Relaxed structures from a DFT study of these cases:
- the reaction O-H* + RuO4 → O-RuO3(OH)* on Cu2O(100) with 5.6 bridging OH per nm² (a model of copper's native oxide)
- the reaction RuO4 → RuO3* + O* on Cu2O(100) with 5.6 bridging OH per nm² (a model of copper's native oxide)
- the reaction O-H* + RuO4 → O* and (RuO4·H)* on Cu2O(100) with 5.6 bridging OH per nm² (a model of copper's native oxide)
- RuO4 adsorbed on Cu2O(100) with 5.6 bridging OH per nm² (a model of copper's native oxide)

They can include metastable forms and reference structures, such as a clean host or a free molecule. Learned potentials proposed many of the starting structures, and made any amorphous part.

A slab (Cu64H16O44Ru), relaxed in r2SCAN+rVV10 with the first 56 atoms held:
125
Lattice="11.9648 0 0 0 11.9648 0 0 0 27.5" pbc="T T F"
H 2.984 0.804 6.008
H 8.967 0.816 6.012
H 5.975 3.802 6.002
H 11.955 3.81 6.005
H 2.991 6.791 6.003
H 8.97 6.787 6
H -0.001 9.783 6.015
H 5.982 9.79 6.003
O 5.976 2.989 6.521
O 11.957 2.994 6.521
O 2.989 5.976 6.522
O 8.971 5.975 6.521
O 5.98 8.975 6.521
O 11.962 8.967 6.53
O 2.984 11.954 6.526
O 8.966 11.963 6.525
Cu 1.565 0.014 7.71
Cu 4.402 0.014 7.711
Cu 7.549 0.019 7.712
Cu 10.384 0.017 7.71
Cu 1.411 3.013 7.706
Cu 4.558 3.011 7.706
Cu 7.394 3.013 7.707
Cu 10.54 3.014 7.707
Cu 1.57 6.001 7.706
Cu 4.406 5.999 7.708
Cu 7.552 5.999 7.706
Cu 10.388 6.001 7.708
Cu 1.416 8.988 7.714
Cu 4.563 8.997 7.706
Cu 7.397 8.995 7.708
Cu 10.542 8.988 7.713
O 5.975 0.001 8.656
O 2.984 2.988 8.651
O 8.967 2.99 8.653
O 5.98 5.982 8.652
O 11.962 5.983 8.652
O 2.992 8.972 8.655
O 8.968 8.971 8.656
O 11.957 11.963 8.655
Cu 2.983 1.487 9.714
Cu 5.978 1.505 9.71
Cu 8.969 1.488 9.714
Cu 11.958 1.503 9.708
Cu 2.985 4.491 9.708
Cu 5.98 4.481 9.716
Cu 8.97 4.493 9.71
Cu 11.96 4.482 9.714
Cu 2.989 7.469 9.715
Cu 5.978 7.486 9.708
Cu 8.969 7.469 9.718
Cu 11.961 7.485 9.71
Cu 2.986 10.476 9.71
Cu 5.977 10.464 9.717
Cu 8.969 10.476 9.71
Cu 11.958 10.46 9.715
O 6.019 2.989 10.783
O 11.962 2.992 10.79
O 2.988 5.976 10.801
O 8.982 5.979 10.783
O 0.047 8.971 10.774
O 5.909 8.97 10.809
O 3.015 11.961 10.797
O 8.902 11.961 10.787
Cu 1.501 0.028 11.842
Cu 10.423 0.041 11.811
Cu 1.515 2.997 11.831
Cu 7.488 5.967 11.839
Cu 10.479 5.993 11.841
Cu 10.492 8.997 11.807
Cu 7.431 0.004 11.89
Cu 4.542 2.995 11.863
Cu 7.491 2.994 11.882
Cu 10.469 3.008 11.869
Cu 1.49 6.001 11.875
Cu 4.492 5.976 11.858
Cu 4.409 8.945 11.878
Cu 1.536 8.95 11.863
Cu 7.412 8.982 11.863
Cu 4.477 11.953 11.907
O 11.929 0.132 12.845
O 8.97 9.012 12.836
O 3.033 2.986 12.889
O 6.003 5.961 12.901
O 11.945 5.989 12.932
O 5.96 0.005 12.987
O 8.981 3.007 12.956
O 2.968 8.94 13.007
Cu 9.041 7.465 13.816
Cu 0.093 7.617 13.819
Cu 0.058 10.494 13.76
Cu 9.036 10.552 13.836
Cu 9.023 1.433 13.899
Cu 2.702 1.482 13.877
Cu 6.047 1.589 13.9
Cu 11.846 1.649 13.879
Cu 6.055 4.4 13.858
Cu 11.849 4.432 13.91
Cu 2.673 4.461 13.902
Cu 9.043 4.59 13.883
Cu 6.385 7.462 13.947
Cu 2.678 10.569 13.946
Cu 2.632 7.372 14.039
Cu 6.316 10.467 14.019
O 4.591 7.405 14.812
O 0.218 9.083 14.8
O 4.432 10.306 14.904
O 2.317 0.112 15.033
O 2.168 5.821 15.008
O 9.044 6.056 15.009
O 9.041 11.949 15.045
O 5.986 3.012 15.066
O 11.688 3.024 15.105
O 6.662 8.958 15.154
H 9.841 6.078 15.553
H 9.853 11.934 15.568
H 3.007 0.067 15.71
H 0.471 3.018 15.716
H 6.752 3.019 15.651
H 7.426 8.974 15.745
H 2.667 5.892 15.832
Ru 4.526 8.817 15.952
H 1.97 9.138 15.955
O 2.65 8.451 16.102
O 5.072 8.828 17.544

A slab (Cu64H16O44Ru), relaxed in r2SCAN+rVV10 with the first 56 atoms held:
125
Lattice="11.9648 0 0 0 11.9648 0 0 0 27.5" pbc="T T F"
H 2.984 0.804 6.008
H 8.967 0.816 6.012
H 5.975 3.802 6.002
H 11.955 3.81 6.005
H 2.991 6.791 6.003
H 8.97 6.787 6
H 5.982 9.79 6.003
H 11.963 9.783 6.015
O 5.976 2.989 6.521
O 11.957 2.994 6.521
O 2.989 5.976 6.522
O 8.971 5.975 6.521
O 5.98 8.975 6.521
O 11.962 8.967 6.53
O 2.984 11.954 6.526
O 8.966 11.963 6.525
Cu 1.565 0.014 7.71
Cu 4.402 0.014 7.711
Cu 7.549 0.019 7.711
Cu 10.384 0.017 7.71
Cu 1.411 3.013 7.706
Cu 4.558 3.011 7.706
Cu 7.394 3.013 7.707
Cu 10.54 3.014 7.707
Cu 1.57 6.001 7.706
Cu 4.406 5.999 7.708
Cu 7.552 5.999 7.706
Cu 10.388 6.001 7.708
Cu 1.416 8.988 7.714
Cu 4.563 8.997 7.706
Cu 7.397 8.995 7.708
Cu 10.542 8.988 7.713
O 5.975 0.001 8.656
O 2.984 2.989 8.651
O 8.967 2.991 8.653
O 5.98 5.982 8.652
O 11.962 5.983 8.652
O 2.992 8.972 8.655
O 8.968 8.971 8.656
O 11.957 11.963 8.655
Cu 2.983 1.487 9.713
Cu 5.978 1.505 9.71
Cu 8.969 1.488 9.714
Cu 11.959 1.503 9.708
Cu 2.985 4.491 9.708
Cu 5.98 4.481 9.716
Cu 8.97 4.493 9.71
Cu 11.96 4.482 9.714
Cu 2.989 7.469 9.715
Cu 5.978 7.486 9.708
Cu 8.969 7.469 9.718
Cu 11.961 7.485 9.71
Cu 2.986 10.476 9.71
Cu 5.977 10.463 9.717
Cu 8.969 10.476 9.71
Cu 11.958 10.46 9.715
O 8.97 -0.001 10.797
O 0.01 2.989 10.779
O 6.004 2.991 10.793
O 2.932 5.975 10.792
O 8.982 5.979 10.796
O 0.02 8.968 10.798
O 6.041 8.969 10.776
O 2.893 11.963 10.783
Cu 4.496 2.987 11.85
Cu 4.447 5.971 11.838
Cu 7.475 5.985 11.843
Cu 1.537 8.958 11.845
Cu 4.541 8.964 11.823
Cu 4.404 11.955 11.82
Cu 7.441 11.962 11.829
Cu 10.507 2.948 11.869
Cu 1.491 2.989 11.864
Cu 7.508 2.978 11.858
Cu 1.446 5.97 11.886
Cu 10.448 6.014 11.897
Cu 7.526 8.974 11.857
Cu 10.495 8.961 11.87
Cu 1.423 11.9 11.889
Cu 10.441 11.905 11.902
O 5.91 0.01 12.855
O 2.993 2.992 12.914
O 9.02 2.954 12.928
O 5.964 5.954 12.881
O 3.059 8.936 12.883
O 9.007 9.039 12.929
O 11.92 6.006 12.983
O 11.919 11.828 12.987
Cu 5.965 7.531 13.831
Cu 5.986 10.419 13.841
Cu 8.726 10.674 13.83
Cu 2.993 1.422 13.864
Cu 0.037 1.47 13.862
Cu 8.61 1.465 13.906
Cu 5.848 1.561 13.851
Cu 0.021 4.407 13.875
Cu 5.904 4.394 13.856
Cu 3.074 4.541 13.89
Cu 8.794 4.506 13.863
Cu 3.133 7.393 13.892
Cu 0.43 7.495 13.938
Cu 2.999 10.493 13.862
Cu 8.734 7.586 14.046
Cu 0.303 10.302 14.026
O 8.437 5.954 14.911
O 10.442 10.391 14.888
O 8.05 0.082 14.96
O 11.933 2.935 14.975
O 5.735 2.981 15.039
O 1.02 8.874 14.994
O 5.981 8.971 14.984
O 2.919 11.944 15.006
O 3.102 5.959 15.062
H 6.799 8.937 15.511
H 0.694 2.934 15.61
H 3.882 5.938 15.629
H 3.649 11.937 15.636
H 6.475 2.947 15.658
H 8.483 0 15.833
H 8.862 6 15.776
O 8.782 8.44 15.888
H 0.597 8.858 15.886
Ru 9.936 9.667 16.471
O 11.385 9.044 17.176
O 9.199 10.962 17.335

A slab (Cu64H16O44Ru), relaxed in r2SCAN+rVV10 with the first 56 atoms held:
125
Lattice="11.9648 0 0 0 11.9648 0 0 0 27.5" pbc="T T F"
H 2.984 0.804 6.008
H 8.967 0.816 6.012
H 5.975 3.802 6.002
H 11.955 3.81 6.005
H 2.991 6.791 6.003
H 8.97 6.787 6
H 5.982 9.79 6.003
H 11.963 9.783 6.015
O 5.976 2.989 6.521
O 11.957 2.994 6.521
O 2.989 5.976 6.522
O 8.971 5.975 6.521
O 5.98 8.975 6.521
O 11.962 8.967 6.53
O 2.984 11.954 6.526
O 8.966 11.963 6.525
Cu 1.565 0.014 7.71
Cu 4.402 0.014 7.711
Cu 7.549 0.019 7.711
Cu 10.384 0.017 7.71
Cu 1.411 3.013 7.706
Cu 4.558 3.011 7.706
Cu 7.394 3.013 7.707
Cu 10.54 3.014 7.707
Cu 1.57 6.001 7.706
Cu 4.406 5.999 7.708
Cu 7.552 5.999 7.706
Cu 10.388 6.001 7.708
Cu 1.416 8.988 7.714
Cu 4.563 8.997 7.706
Cu 7.397 8.995 7.708
Cu 10.542 8.988 7.713
O 5.975 0.001 8.656
O 2.984 2.989 8.651
O 8.967 2.991 8.653
O 5.98 5.982 8.652
O 11.962 5.983 8.652
O 2.992 8.972 8.655
O 8.968 8.971 8.656
O 11.957 11.963 8.655
Cu 2.983 1.487 9.713
Cu 5.978 1.505 9.71
Cu 8.969 1.488 9.714
Cu 11.959 1.503 9.708
Cu 2.985 4.491 9.708
Cu 5.98 4.481 9.716
Cu 8.97 4.493 9.71
Cu 11.96 4.482 9.714
Cu 2.989 7.469 9.715
Cu 5.978 7.486 9.708
Cu 8.969 7.469 9.718
Cu 11.961 7.485 9.71
Cu 2.986 10.476 9.71
Cu 5.977 10.463 9.717
Cu 8.969 10.476 9.71
Cu 11.958 10.46 9.715
O 5.996 2.991 10.795
O 11.947 2.989 10.802
O 3.05 5.977 10.78
O 8.987 5.98 10.79
O 5.894 8.971 10.79
O 11.94 8.974 10.787
O 3.033 11.956 10.786
O 8.923 11.962 10.782
Cu 1.533 0.059 11.826
Cu 10.449 0.108 11.802
Cu 10.507 5.904 11.823
Cu 7.398 8.944 11.841
Cu 10.423 8.989 11.829
Cu 1.46 2.938 11.899
Cu 4.504 2.944 11.867
Cu 7.475 3.034 11.892
Cu 10.461 3.009 11.892
Cu 1.57 5.923 11.852
Cu 4.522 5.973 11.885
Cu 7.513 5.975 11.884
Cu 4.407 8.965 11.881
Cu 4.498 11.943 11.884
Cu 7.442 11.955 11.872
Cu 1.384 9.003 11.973
O 0.01 0.199 12.8
O 2.994 2.89 12.914
O 0.058 5.839 12.87
O 8.91 8.93 12.873
O 8.969 3.083 12.967
O 6.022 5.952 12.951
O 2.925 8.897 12.957
O 5.967 11.945 12.972
Cu 11.803 7.489 13.66
Cu 8.912 1.47 13.841
Cu 8.914 10.522 13.794
Cu 11.855 10.545 13.756
Cu 2.99 1.348 13.906
Cu 5.99 1.55 13.92
Cu 0.106 4.354 13.944
Cu 3.097 4.44 13.887
Cu 5.979 4.388 13.906
Cu 3.049 7.316 13.911
Cu 9.101 7.412 13.894
Cu 5.982 7.518 13.9
Cu 6.003 10.372 13.909
Cu 9.159 4.614 13.964
Cu 0.076 1.516 14.148
Cu 2.761 10.322 14.126
O 11.508 8.994 14.687
O 8.969 11.963 14.923
O 3.073 5.857 15.045
O 5.93 2.975 15.089
O 9.256 6.042 15.117
O 5.919 8.943 15.063
O 2.829 11.918 15.087
O 0.084 3.043 15.219
H 9.898 0.002 15.295
O 11.572 0.041 15.349
H 3.834 5.878 15.636
H 10.102 6.119 15.591
O 2.232 9.03 15.641
H 6.709 2.974 15.659
H 6.677 8.941 15.661
H 0.838 3.099 15.818
H 3.526 11.881 15.751
Ru 0.596 8.682 16.226
H 0.04 11.958 16.209
O 0.15 6.998 16.301
O 0.065 9.621 17.539

A slab (Cu64H16O40), relaxed in r2SCAN+rVV10 with the first 56 atoms held:
120
Lattice="11.9648 0 0 0 11.9648 0 0 0 27.5" pbc="T T F"
H 2.984 0.804 6.008
H 8.967 0.816 6.012
H 5.975 3.802 6.002
H 11.955 3.81 6.005
H 2.991 6.791 6.003
H 8.97 6.787 6
H 5.982 9.79 6.003
H 11.963 9.783 6.015
O 5.976 2.989 6.521
O 11.957 2.994 6.521
O 2.989 5.976 6.522
O 8.971 5.975 6.521
O 5.98 8.975 6.521
O 11.962 8.967 6.53
O 2.984 11.954 6.526
O 8.966 11.963 6.525
Cu 1.565 0.014 7.71
Cu 4.402 0.014 7.711
Cu 7.549 0.019 7.711
Cu 10.384 0.017 7.71
Cu 1.411 3.013 7.706
Cu 4.558 3.011 7.706
Cu 7.394 3.013 7.707
Cu 10.54 3.014 7.707
Cu 1.57 6.001 7.706
Cu 4.406 5.999 7.708
Cu 7.552 5.999 7.706
Cu 10.388 6.001 7.708
Cu 1.416 8.988 7.714
Cu 4.563 8.997 7.706
Cu 7.397 8.995 7.708
Cu 10.542 8.988 7.713
O 5.975 0.001 8.656
O 2.984 2.989 8.651
O 8.967 2.991 8.653
O 5.98 5.982 8.652
O 11.962 5.983 8.652
O 2.992 8.972 8.655
O 8.968 8.971 8.656
O 11.957 11.963 8.655
Cu 2.983 1.487 9.713
Cu 5.978 1.505 9.71
Cu 8.969 1.488 9.714
Cu 11.959 1.503 9.708
Cu 2.985 4.491 9.708
Cu 5.98 4.481 9.716
Cu 8.97 4.493 9.71
Cu 11.96 4.482 9.714
Cu 2.989 7.469 9.715
Cu 5.978 7.486 9.708
Cu 8.969 7.469 9.718
Cu 11.961 7.485 9.71
Cu 2.986 10.476 9.71
Cu 5.977 10.463 9.717
Cu 8.969 10.476 9.71
Cu 11.958 10.46 9.715
O 5.985 2.991 10.79
O 11.963 2.989 10.788
O 2.991 5.977 10.788
O 8.973 5.978 10.793
O 5.968 8.97 10.791
O 11.962 8.97 10.793
O 2.988 11.962 10.79
O 8.971 11.962 10.791
Cu 10.467 0 11.86
Cu 1.493 2.986 11.858
Cu 4.496 2.986 11.864
Cu 7.477 2.986 11.862
Cu 10.476 2.986 11.869
Cu 1.505 5.974 11.869
Cu 4.481 5.979 11.866
Cu 7.485 5.976 11.872
Cu 10.471 5.97 11.858
Cu 1.484 8.967 11.875
Cu 4.48 8.966 11.872
Cu 7.459 8.969 11.866
Cu 10.463 8.966 11.857
Cu 1.503 11.959 11.872
Cu 4.48 11.956 11.865
Cu 7.482 11.958 11.868
O 0 0.002 12.928
O 2.995 2.983 12.919
O 8.975 2.984 12.928
O 0.003 5.967 12.927
O 5.983 5.978 12.929
O 2.982 8.966 12.938
O 8.963 8.967 12.925
O 5.982 11.956 12.928
Cu 3.004 1.416 13.873
Cu 8.988 1.407 13.868
Cu 0.025 1.572 13.878
Cu 6.003 1.564 13.874
Cu 0.026 4.397 13.877
Cu 5.999 4.404 13.874
Cu 3.008 4.55 13.873
Cu 8.992 4.562 13.866
Cu 2.986 7.392 13.881
Cu 9.006 7.397 13.877
Cu 0.001 7.542 13.871
Cu 5.993 7.55 13.875
Cu 5.989 10.385 13.875
Cu 11.959 10.392 13.871
Cu 2.988 10.54 13.88
Cu 9.01 10.538 13.878
O 0.035 8.967 15.046
O 2.951 0.001 15.055
O 5.978 2.984 15.057
O 11.96 2.985 15.07
O 2.954 5.965 15.054
O 8.997 5.976 15.062
O 5.962 8.967 15.061
O 8.996 11.958 15.063
H 9.824 0.024 15.558
H 0.806 2.985 15.593
H 6.787 2.985 15.583
H 9.827 5.948 15.554
H 3.746 5.977 15.604
H 6.77 8.969 15.589
H 11.199 8.963 15.582
H 3.745 11.957 15.604

A slab (Cu64H16O44Ru), relaxed in r2SCAN+rVV10 with the first 56 atoms held:
125
Lattice="11.9648 0 0 0 11.9648 0 0 0 27.5" pbc="T T F"
H 2.984 0.804 6.008
H 8.967 0.816 6.012
H 5.975 3.802 6.002
H 11.955 3.81 6.005
H 2.991 6.791 6.003
H 8.97 6.787 6
H -0.001 9.783 6.015
H 5.982 9.79 6.003
O 5.976 2.989 6.521
O 11.957 2.994 6.521
O 2.989 5.976 6.522
O 8.971 5.975 6.521
O 5.98 8.975 6.521
O 11.962 8.967 6.53
O 2.984 11.954 6.526
O 8.966 11.963 6.525
Cu 1.565 0.014 7.71
Cu 4.402 0.014 7.711
Cu 7.549 0.019 7.712
Cu 10.384 0.017 7.71
Cu 1.411 3.013 7.706
Cu 4.558 3.011 7.706
Cu 7.394 3.013 7.707
Cu 10.54 3.014 7.707
Cu 1.57 6.001 7.706
Cu 4.406 5.999 7.708
Cu 7.552 5.999 7.706
Cu 10.388 6.001 7.708
Cu 1.416 8.988 7.714
Cu 4.563 8.997 7.706
Cu 7.397 8.995 7.708
Cu 10.542 8.988 7.713
O 5.975 0.001 8.656
O 2.984 2.988 8.651
O 8.967 2.99 8.653
O 5.98 5.982 8.652
O 11.962 5.983 8.652
O 2.992 8.972 8.655
O 8.968 8.971 8.656
O 11.957 11.963 8.655
Cu 2.983 1.487 9.714
Cu 5.978 1.505 9.71
Cu 8.969 1.488 9.714
Cu 11.958 1.503 9.708
Cu 2.985 4.491 9.708
Cu 5.98 4.481 9.716
Cu 8.97 4.493 9.71
Cu 11.96 4.482 9.714
Cu 2.989 7.469 9.715
Cu 5.978 7.486 9.708
Cu 8.969 7.469 9.718
Cu 11.961 7.485 9.71
Cu 2.986 10.476 9.71
Cu 5.977 10.464 9.717
Cu 8.969 10.476 9.71
Cu 11.958 10.46 9.715
O 9.055 0.003 10.801
O 6.049 2.99 10.787
O 11.91 2.987 10.78
O 3.015 5.975 10.795
O 9.056 5.98 10.795
O 5.773 8.971 10.75
O 11.951 8.967 10.792
O 2.922 11.962 10.804
Cu 10.37 9.052 11.744
Cu 7.518 0.008 11.821
Cu 1.457 3.014 11.813
Cu 4.526 3.009 11.809
Cu 7.282 8.988 11.76
Cu 7.527 2.979 11.887
Cu 10.457 2.973 11.897
Cu 1.539 5.991 11.897
Cu 4.531 5.972 11.855
Cu 7.576 6.003 11.878
Cu 10.538 6.008 11.891
Cu 1.459 8.94 11.885
Cu 4.317 8.936 11.864
Cu 1.474 11.837 11.938
Cu 4.42 11.945 11.873
Cu 10.533 11.862 11.925
O 8.8 9.021 12.729
O 5.985 0.032 12.842
O 2.99 3.032 12.812
O 6.059 5.972 12.9
O 8.996 2.983 13.002
O 0.057 6.013 12.981
O 2.894 8.898 13.012
O 0.028 11.712 13.068
Cu 0 1.41 13.849
Cu 3.008 1.503 13.806
Cu 6.021 1.575 13.836
Cu 0.016 4.386 13.824
Cu 6.072 4.396 13.849
Cu 6.032 7.548 13.839
Cu 9.072 7.539 13.836
Cu 11.524 10.003 13.825
Cu 5.967 10.438 13.812
Cu 8.922 10.523 13.782
Cu 9.031 1.383 13.901
Cu 3.209 4.52 13.855
Cu 9.027 4.589 13.897
Cu 3.159 7.318 13.939
Cu 3.209 10.481 13.986
O 10.864 8.347 14.219
Cu 0.34 7.181 14.443
O 11.912 2.911 14.929
O 2.943 0.109 14.99
O 6.004 2.978 15.035
O 8.966 6.069 14.985
O 5.99 9.003 14.959
O 8.944 11.889 15.023
O 3.354 5.871 15.084
H 1.323 11.127 15.327
H 4.221 5.866 15.507
H 5.145 9.015 15.452
O 0.761 10.339 15.485
H 0.682 2.918 15.554
H 6.791 2.955 15.593
H 9.692 6.104 15.62
H 9.718 11.824 15.597
H 3.592 0.151 15.703
O 3.329 9.397 15.719
O 1.031 7.613 16.051
Ru 1.794 9.131 16.624
O 1.781 9.507 18.263

A slab (Cu64H16O40), relaxed in r2SCAN+rVV10 with the first 56 atoms held:
120
Lattice="11.9648 0 0 0 11.9648 0 0 0 27.5" pbc="T T F"
H 2.984 0.804 6.008
H 8.967 0.816 6.012
H 5.975 3.802 6.002
H 11.955 3.81 6.005
H 2.991 6.791 6.003
H 8.97 6.787 6
H 5.982 9.79 6.003
H 11.963 9.783 6.015
O 5.976 2.989 6.521
O 11.957 2.994 6.521
O 2.989 5.976 6.522
O 8.971 5.975 6.521
O 5.98 8.975 6.521
O 11.962 8.967 6.53
O 2.984 11.954 6.526
O 8.966 11.963 6.525
Cu 1.565 0.014 7.71
Cu 4.402 0.014 7.711
Cu 7.549 0.019 7.711
Cu 10.384 0.017 7.71
Cu 1.411 3.013 7.706
Cu 4.558 3.011 7.706
Cu 7.394 3.013 7.707
Cu 10.54 3.014 7.707
Cu 1.57 6.001 7.706
Cu 4.406 5.999 7.708
Cu 7.552 5.999 7.706
Cu 10.388 6.001 7.708
Cu 1.416 8.988 7.714
Cu 4.563 8.997 7.706
Cu 7.397 8.995 7.708
Cu 10.542 8.988 7.713
O 5.975 0.001 8.656
O 2.984 2.989 8.651
O 8.967 2.991 8.653
O 5.98 5.982 8.652
O 11.962 5.983 8.652
O 2.992 8.972 8.655
O 8.968 8.971 8.656
O 11.957 11.963 8.655
Cu 2.983 1.487 9.713
Cu 5.978 1.505 9.71
Cu 8.969 1.488 9.714
Cu 11.959 1.503 9.708
Cu 2.985 4.491 9.708
Cu 5.98 4.481 9.716
Cu 8.97 4.493 9.71
Cu 11.96 4.482 9.714
Cu 2.989 7.469 9.715
Cu 5.978 7.486 9.708
Cu 8.969 7.469 9.718
Cu 11.961 7.485 9.71
Cu 2.986 10.476 9.71
Cu 5.977 10.463 9.717
Cu 8.969 10.476 9.71
Cu 11.958 10.46 9.715
O 0.001 2.987 10.788
O 5.989 2.989 10.789
O 2.979 5.977 10.788
O 8.963 5.978 10.792
O 0.025 8.97 10.787
O 5.996 8.971 10.786
O 2.953 11.962 10.795
O 8.959 11.963 10.796
Cu 10.465 0.034 11.841
Cu 10.454 8.901 11.79
Cu 1.493 2.978 11.864
Cu 4.498 2.976 11.86
Cu 7.477 3.001 11.866
Cu 10.479 2.98 11.87
Cu 1.491 5.945 11.868
Cu 4.465 5.985 11.872
Cu 7.476 5.98 11.872
Cu 10.46 5.965 11.864
Cu 1.52 8.975 11.866
Cu 4.515 8.974 11.869
Cu 7.483 8.98 11.866
Cu 1.461 11.931 11.881
Cu 4.448 11.943 11.87
Cu 7.471 11.947 11.874
O 3.001 2.97 12.919
O 8.976 3.001 12.929
O 11.955 5.913 12.928
O 5.973 5.984 12.926
O 3.026 8.97 12.928
O 8.995 8.982 12.91
O 5.961 11.942 12.92
O 11.925 11.934 12.955
Cu 0.12 7.512 13.841
Cu 2.908 1.409 13.875
Cu 8.89 1.43 13.869
Cu 5.975 1.557 13.861
Cu 11.948 1.557 13.879
Cu 5.973 4.408 13.868
Cu 11.948 4.358 13.894
Cu 3 4.538 13.874
Cu 8.992 4.573 13.881
Cu 2.96 7.397 13.888
Cu 9 7.402 13.857
Cu 6.031 7.549 13.881
Cu 0.049 10.343 13.932
Cu 6.055 10.381 13.874
Cu 2.844 10.523 13.886
Cu 9.011 10.535 13.913
H 10.556 10.289 14.449
O 0.354 8.914 14.882
O 5.923 2.98 15.04
O 2.924 5.955 15.047
O 2.713 11.96 15.041
O 8.76 0.017 15.054
O 11.879 2.953 15.089
O 8.971 5.995 15.058
O 6.036 8.971 15.06
H 0.707 2.951 15.64
H 6.713 2.981 15.593
H 3.698 5.968 15.621
H 9.786 6.006 15.576
H 6.831 8.955 15.606
H 9.481 0.057 15.694
H 3.421 11.93 15.695
